Relaxed structures: P63/mmc Ru(10-11) on R-3 Pd20Te7(11-20)

6 cells of Ru(10-11) on 1 of Pd20Te7(11-20), with [1-210] along [1-10-1]; the film is strained by +1.7% and −3.6% in the plane and +0.8% along its normal. The learned potential PET-MAD placed the film on the substrate, for up to three pairs of terminations. DFT then relaxed up to 6 Å on each side of the interface, with the rest of the substrate held and the rest of the film rigid, and the same atoms of each slab alone.

The interface (Pd40Ru72Te14), relaxed in r2SCAN+rVV10:
126
Lattice="7.8188 0 0 -2.4112 9.8793 0 0 0 38.4" pbc="T T F"
Te 1.383 3.318 7.66
Pd -0.074 1.157 8.117
Pd 3.034 5.218 8.334
Te 5.188 1.668 8.406
Pd 6.842 3.92 8.585
Pd 1.655 9.185 8.646
Te -1.085 8.837 9.006
Pd 0.271 6.449 9.234
Pd 5.268 6.494 9.402
Pd 2.313 1.481 9.518
Pd 4.259 9.234 9.924
Pd 4.472 3.679 10.012
Te 2.725 7.095 10.042
Pd 1.426 4.114 10.292
Pd -0.429 2.032 10.621
Pd 4.664 1.041 11.002
Te -1.159 4.958 11.088
Pd 0.652 8.72 11.069
Pd -1.824 7.754 11.785
Pd 4 5.608 11.996
Te 2.866 2.91 12.082
Pd 1.159 6.124 12.28
Pd 1.532 0.725 12.395
Pd 3.183 8.274 12.469
Te 6.654 0.815 12.712
Pd 0.317 3.396 12.92
Pd 5.305 3.261 12.95
Te 0.172 8.221 13.606
Pd 4.082 0.565 13.811
Pd -1.241 5.746 13.751
Pd 5.519 9.11 14.314
Pd 2.526 4.334 14.365
Te 3.961 6.529 14.443
Pd 1.365 1.731 15.161
Pd 6.292 1.628 15.271
Te 0.054 4.052 15.549
Pd 1.031 6.501 15.513
Pd 5.131 4.234 15.596
Pd 3.066 8.661 15.691
Pd 0.236 9.166 15.966
Pd 5.943 7.123 16.114
Te 3.786 2.062 16.171
Te 0.002 0.087 16.936
Pd 3.253 5.783 17.093
Pd 5.113 0.479 17.997
Pd 0.066 2.512 17.975
Te 1.639 7.798 17.978
Pd 0.525 5.23 18.127
Te 5.705 5.572 18.132
Pd 2.403 0.844 18.15
Pd 5.289 3.11 18.348
Pd 4.226 8.167 18.436
Pd 2.637 3.509 18.469
Pd -0.897 8.18 18.485
Ru 2.771 6.679 20.233
Ru 3.95 1.742 20.269
Ru 6.591 1.717 20.273
Ru 1.336 1.79 20.305
Ru 0.2 6.675 20.387
Ru 5.408 6.719 20.364
Ru 6.69 4.38 20.538
Ru 1.438 4.407 20.627
Ru 4.042 4.386 20.584
Ru 0.234 9.389 20.613
Ru 2.85 9.362 20.592
Ru 5.455 9.355 20.613
Ru 0.088 2.892 22.3
Ru 2.706 2.878 22.285
Ru 5.316 2.88 22.268
Ru -1.098 7.832 22.313
Ru 1.507 7.82 22.273
Ru 4.09 7.813 22.293
Ru 1.362 0.601 22.605
Ru 3.974 0.585 22.607
Ru 6.568 0.582 22.598
Ru 0.151 5.524 22.642
Ru 2.767 5.511 22.604
Ru 5.372 5.509 22.6
Ru 4.031 4.045 24.373
Ru 6.632 4.043 24.379
Ru 1.424 4.054 24.368
Ru 0.225 8.996 24.375
Ru 2.829 8.993 24.383
Ru 5.431 8.992 24.379
Ru 0.082 1.751 24.689
Ru 2.691 1.751 24.696
Ru 5.293 1.752 24.688
Ru -1.124 6.7 24.695
Ru 1.484 6.689 24.685
Ru 4.092 6.692 24.68
Ru 1.346 0.255 26.416
Ru 3.953 0.255 26.416
Ru 6.559 0.255 26.416
Ru 0.141 5.195 26.416
Ru 2.747 5.195 26.416
Ru 5.353 5.195 26.416
Ru 1.404 2.909 26.735
Ru 4.01 2.909 26.735
Ru 6.616 2.909 26.735
Ru 0.198 7.849 26.735
Ru 2.804 7.849 26.735
Ru 5.411 7.849 26.735
Ru 0.063 1.409 28.508
Ru 2.669 1.409 28.508
Ru 5.275 1.409 28.508
Ru -1.143 6.348 28.508
Ru 1.463 6.348 28.508
Ru 4.07 6.348 28.508
Ru 0.125 4.071 28.799
Ru 2.731 4.071 28.799
Ru 5.338 4.071 28.799
Ru -1.08 9.011 28.799
Ru 1.526 9.011 28.799
Ru 4.132 9.011 28.799
Ru 1.379 2.519 30.503
Ru 3.986 2.519 30.503
Ru 6.592 2.519 30.503
Ru 0.174 7.458 30.503
Ru 2.78 7.458 30.503
Ru 5.386 7.458 30.503
Ru 0.049 0.251 30.767
Ru 2.655 0.251 30.767
Ru 5.262 0.251 30.767
Ru -1.156 5.191 30.767
Ru 1.45 5.191 30.767
Ru 4.056 5.191 30.767

The strained slab of P63/mmc Ru(10-11) alone (Ru72), relaxed in r2SCAN+rVV10:
72
Lattice="7.8188 0 0 -2.4112 9.8793 0 0 0 24" pbc="T T F"
Ru 1.387 1.733 6.786
Ru 3.993 1.733 6.786
Ru 6.599 1.733 6.786
Ru 0.181 6.673 6.786
Ru 2.788 6.673 6.786
Ru 5.394 6.673 6.786
Ru 1.465 4.4 7.059
Ru 4.071 4.4 7.059
Ru 6.677 4.4 7.059
Ru 0.259 9.339 7.059
Ru 2.865 9.339 7.059
Ru 5.472 9.339 7.059
Ru 0.115 2.88 8.748
Ru 2.721 2.88 8.748
Ru 5.327 2.88 8.748
Ru -1.091 7.819 8.748
Ru 1.516 7.819 8.748
Ru 4.122 7.819 8.748
Ru 1.377 0.598 9.031
Ru 3.983 0.598 9.031
Ru 6.589 0.598 9.031
Ru 0.171 5.538 9.031
Ru 2.777 5.538 9.031
Ru 5.384 5.538 9.031
Ru 1.44 4.048 10.82
Ru 4.046 4.048 10.82
Ru 6.653 4.048 10.82
Ru 0.235 8.988 10.82
Ru 2.841 8.988 10.82
Ru 5.447 8.988 10.82
Ru 0.101 1.753 11.141
Ru 2.707 1.753 11.141
Ru 5.313 1.753 11.141
Ru -1.105 6.692 11.141
Ru 1.502 6.692 11.141
Ru 4.108 6.692 11.141
Ru 1.362 0.25 12.861
Ru 3.968 0.25 12.861
Ru 6.574 0.25 12.861
Ru 0.156 5.189 12.861
Ru 2.762 5.189 12.861
Ru 5.369 5.189 12.861
Ru 1.419 2.904 13.18
Ru 4.026 2.904 13.18
Ru 6.632 2.904 13.18
Ru 0.214 7.843 13.18
Ru 2.82 7.843 13.18
Ru 5.426 7.843 13.18
Ru 0.078 1.403 14.953
Ru 2.684 1.403 14.953
Ru 5.291 1.403 14.953
Ru -1.127 6.343 14.953
Ru 1.479 6.343 14.953
Ru 4.085 6.343 14.953
Ru 0.141 4.066 15.245
Ru 2.747 4.066 15.245
Ru 5.353 4.066 15.245
Ru -1.065 9.005 15.245
Ru 1.541 9.005 15.245
Ru 4.147 9.005 15.245
Ru 1.395 2.513 16.948
Ru 4.001 2.513 16.948
Ru 6.607 2.513 16.948
Ru 0.189 7.453 16.948
Ru 2.796 7.453 16.948
Ru 5.402 7.453 16.948
Ru 0.065 0.246 17.213
Ru 2.671 0.246 17.213
Ru 5.277 0.246 17.213
Ru -1.141 5.185 17.213
Ru 1.465 5.185 17.213
Ru 4.072 5.185 17.213

The interface (Pd40Ru72Te14), relaxed in r2SCAN+rVV10:
126
Lattice="7.8188 0 0 -2.4112 9.8793 0 0 0 36" pbc="T T F"
Te 5.49 1.684 6.51
Pd 1.626 9.336 6.652
Pd -0.935 4.033 6.751
Te -1.067 9.033 7.229
Pd 5.165 6.435 7.46
Pd 0.083 6.619 7.484
Pd 2.405 1.54 7.686
Pd 4.318 3.719 7.837
Pd 4.167 9.136 7.777
Te 2.654 6.909 7.902
Pd 1.471 4.257 8.216
Pd -0.253 1.819 8.298
Pd 4.792 1.136 9.016
Te -1.17 4.934 9.126
Pd 0.891 8.761 9.147
Pd -1.752 7.901 9.661
Te 2.86 2.949 9.969
Pd 3.959 5.57 9.962
Pd 1.14 6.125 10.327
Pd 1.564 0.723 10.367
Pd 3.312 8.273 10.414
Te 6.73 0.868 10.658
Pd 0.296 3.32 10.826
Pd 5.286 3.235 10.972
Te 0.172 8.221 11.566
Pd 4.133 0.46 11.755
Pd -1.324 5.799 11.765
Pd 2.66 4.362 12.159
Pd 5.526 9.02 12.226
Te 4.068 6.637 12.355
Pd 1.588 1.736 13.003
Pd 6.462 1.55 13.285
Pd 1.15 6.438 13.272
Te -0.015 3.967 13.41
Pd 5.113 4.029 13.629
Pd 3.039 8.81 13.93
Pd 0.18 9.183 14.082
Pd -1.647 7.05 14.217
Te 4.013 1.629 14.344
Pd 2.419 3.714 14.822
Pd 3.664 6.097 14.787
Te 5.402 9.59 14.977
Te 1.387 7.28 15.728
Pd 6.114 3.309 16.148
Te 0.813 3.022 16.74
Pd 1.546 9.637 16.686
Pd -1.088 7.899 16.798
Pd 3.928 8.005 16.788
Pd 3.715 2.425 16.96
Te 5.232 5.607 17.07
Pd 1.403 0.62 17.197
Pd 6.444 0.823 17.193
Pd 2.666 5.352 17.213
Pd 0.037 5.51 17.193
Ru 6.516 3.962 19.023
Ru 0.166 8.928 19.038
Ru 2.72 8.957 19.036
Ru 5.342 8.956 19.009
Ru 1.329 3.989 19.095
Ru 3.941 3.953 19.119
Ru 0 1.697 19.35
Ru 5.181 1.704 19.332
Ru -1.193 6.691 19.35
Ru 4.003 6.691 19.317
Ru 2.628 1.696 19.364
Ru 1.406 6.638 19.357
Ru 1.267 0.174 21.036
Ru 3.872 0.199 21.047
Ru 6.476 0.18 21.031
Ru 0.05 5.122 21.032
Ru 5.278 5.13 21.021
Ru 2.679 5.133 21.054
Ru 2.717 7.783 21.348
Ru 5.321 7.769 21.328
Ru 1.32 2.818 21.361
Ru 3.925 2.833 21.402
Ru 6.528 2.818 21.353
Ru 0.119 7.775 21.354
Ru -0.017 1.347 23.123
Ru 2.587 1.344 23.133
Ru 5.2 1.363 23.121
Ru -1.224 6.299 23.122
Ru 1.382 6.298 23.124
Ru 3.991 6.3 23.122
Ru 0.044 3.999 23.428
Ru 2.649 4.006 23.442
Ru 5.257 4 23.436
Ru -1.165 8.931 23.439
Ru 1.445 8.929 23.439
Ru 4.052 8.935 23.442
Ru 1.305 2.498 25.163
Ru 3.911 2.498 25.163
Ru 6.517 2.498 25.163
Ru 0.099 7.438 25.163
Ru 2.705 7.438 25.163
Ru 5.312 7.438 25.163
Ru -0.038 0.213 25.483
Ru 2.568 0.213 25.483
Ru 5.174 0.213 25.483
Ru -1.244 5.152 25.483
Ru 1.362 5.152 25.483
Ru 3.969 5.152 25.483
Ru 0.021 3.652 27.256
Ru 2.627 3.652 27.256
Ru 5.234 3.652 27.256
Ru -1.184 8.591 27.256
Ru 1.422 8.591 27.256
Ru 4.028 8.591 27.256
Ru 1.289 1.375 27.547
Ru 3.895 1.375 27.547
Ru 6.502 1.375 27.547
Ru 0.084 6.314 27.547
Ru 2.69 6.314 27.547
Ru 5.296 6.314 27.547
Ru 1.338 4.762 29.251
Ru 3.944 4.762 29.251
Ru 6.55 4.762 29.251
Ru 0.132 9.701 29.251
Ru 2.739 9.701 29.251
Ru 5.345 9.701 29.251
Ru 0.008 2.494 29.515
Ru 2.614 2.494 29.515
Ru 5.22 2.494 29.515
Ru -1.198 7.434 29.515
Ru 1.408 7.434 29.515
Ru 4.015 7.434 29.515

The interface (Pd40Ru72Te14), relaxed in r2SCAN+rVV10:
126
Lattice="7.8188 0 0 -2.4112 9.8793 0 0 0 36" pbc="T T F"
Te -0.136 4.087 6.566
Pd 6.239 1.533 6.775
Pd 1.099 1.626 6.988
Pd 1.11 6.403 7.027
Pd 2.878 8.741 7.108
Te 3.704 1.841 7.194
Pd 5.15 4.129 7.365
Pd -1.538 6.748 7.531
Pd 0.204 9.137 7.481
Te 5.364 9.26 7.694
Pd 2.196 3.949 8.082
Pd 3.577 6.273 8.156
Pd -0.512 2.896 8.954
Pd 5.205 0.745 9.22
Te 1.633 7.822 9.27
Pd 2.372 1.218 9.539
Pd 0.309 5.61 9.604
Te 5.436 5.771 9.849
Pd 4.291 3.379 9.889
Pd -0.95 8.36 10.036
Pd 4.128 8.333 10.094
Te 1.405 3.287 10.735
Pd -0.096 0.891 10.938
Pd 2.831 5.53 10.951
Pd 6.732 4.08 11.432
Pd 1.275 9.419 11.442
Te 5.236 1.658 11.631
Pd -0.047 6.59 12.372
Pd 4.974 6.581 12.373
Te -1.327 8.963 12.54
Pd 2.248 1.633 12.585
Pd 4.279 3.82 12.829
Pd 3.842 9.306 12.794
Pd 1.393 4.309 13.159
Te 2.45 7.048 13.181
Pd 7.116 2.349 13.512
Pd 4.595 1.359 14.279
Te 6.396 4.769 14.302
Pd 0.773 8.835 14.257
Pd 0.794 0.44 14.701
Pd -1.774 7.451 14.813
Pd 3.57 5.396 14.996
Te 2.353 2.789 15.054
Pd 0.756 6.037 15.225
Pd 3.349 8.533 15.374
Pd 3.007 0.691 16.596
Te 5.865 1.002 16.579
Pd 0.411 2.183 16.796
Pd 4.421 3.22 16.848
Te 4.558 6.853 16.973
Te 0.633 7.923 17.014
Pd -0.903 4.542 17.058
Pd -1.959 9.253 17.131
Pd 1.93 4.49 17.168
Ru 1.79 1.062 18.988
Ru 4.388 1.066 18.97
Ru 7.027 1.052 18.988
Ru 0.565 5.969 18.956
Ru 3.199 5.953 19.025
Ru 5.797 5.953 19.054
Ru 3.142 3.34 19.298
Ru 5.721 3.345 19.264
Ru 0.525 3.355 19.262
Ru -0.684 8.299 19.325
Ru 1.921 8.289 19.302
Ru 4.521 8.273 19.311
Ru -0.738 4.846 20.997
Ru 4.467 4.846 20.977
Ru 1.855 4.859 20.986
Ru -1.955 9.828 21.004
Ru 0.658 9.8 20.976
Ru 3.256 9.805 20.969
Ru 1.813 2.224 21.28
Ru 4.422 2.223 21.304
Ru 7.022 2.236 21.295
Ru 0.608 7.153 21.29
Ru 3.204 7.155 21.306
Ru 5.818 7.169 21.299
Ru 0.54 3.692 23.076
Ru 3.144 3.688 23.068
Ru 5.756 3.683 23.066
Ru -0.662 8.635 23.074
Ru 1.94 8.638 23.074
Ru 4.547 8.627 23.068
Ru 0.48 1.048 23.384
Ru 5.694 1.049 23.38
Ru 3.087 1.052 23.375
Ru -0.724 5.99 23.379
Ru 1.88 5.985 23.385
Ru 4.486 5.987 23.382
Ru 1.825 2.547 25.108
Ru 4.431 2.547 25.108
Ru 7.037 2.547 25.108
Ru 0.619 7.487 25.108
Ru 3.225 7.487 25.108
Ru 5.832 7.487 25.108
Ru 0.562 4.833 25.428
Ru 3.168 4.833 25.428
Ru 5.774 4.833 25.428
Ru -0.644 9.773 25.428
Ru 1.962 9.773 25.428
Ru 4.569 9.773 25.428
Ru 0.502 1.394 27.2
Ru 3.108 1.394 27.2
Ru 5.715 1.394 27.2
Ru -0.704 6.333 27.2
Ru 1.903 6.333 27.2
Ru 4.509 6.333 27.2
Ru -0.766 3.671 27.492
Ru 1.84 3.671 27.492
Ru 4.447 3.671 27.492
Ru -1.971 8.611 27.492
Ru 0.635 8.611 27.492
Ru 3.241 8.611 27.492
Ru 1.792 0.284 29.195
Ru 4.398 0.284 29.195
Ru 7.004 0.284 29.195
Ru 0.586 5.224 29.195
Ru 3.192 5.224 29.195
Ru 5.798 5.224 29.195
Ru 0.516 2.551 29.46
Ru 3.122 2.551 29.46
Ru 5.728 2.551 29.46
Ru -0.69 7.491 29.46
Ru 1.916 7.491 29.46
Ru 4.522 7.491 29.46
